Relaxed surfaces of V3Cu3Li (Cmmm)

Miller indices refer to the conventional cell with roughly a = 4.3 Å, b = 19.6 Å, c = 4.3 Å. A slab's termination, or an adsorbate's site, needn't be the most stable one. Unless it was free, the lattice is the bulk crystal's, which may come from another functional.

A (010) slab (12 Cu, 4 Li and 12 V atoms), relaxed in r2SCAN:
28
Lattice="4.2604 0 0 0 4.2728 0 0 0 32.8215" pbc="T T F"
Li 0 2.136 7.049
Cu 2.13 0 7.52
Cu 0 0 8.654
Cu 2.13 2.136 8.65
V 2.13 0 10.102
V 0 2.136 10.143
V 0 0 11.539
V 2.13 2.136 11.527
V 0 2.136 12.909
V 2.13 0 12.986
Cu 2.13 2.136 14.374
Cu 0 0 14.452
Cu 2.13 0 15.718
Li 0 2.136 15.79
Li 2.13 2.136 17.031
Cu 0 0 17.103
Cu 2.13 0 18.369
Cu 0 2.136 18.447
V 0 0 19.835
V 2.13 2.136 19.913
V 2.13 0 21.283
V 0 2.136 21.295
V 0 0 22.72
V 2.13 2.136 22.679
Cu 2.13 0 24.168
Cu 0 2.136 24.172
Cu 0 0 25.302
Li 2.13 2.136 25.774
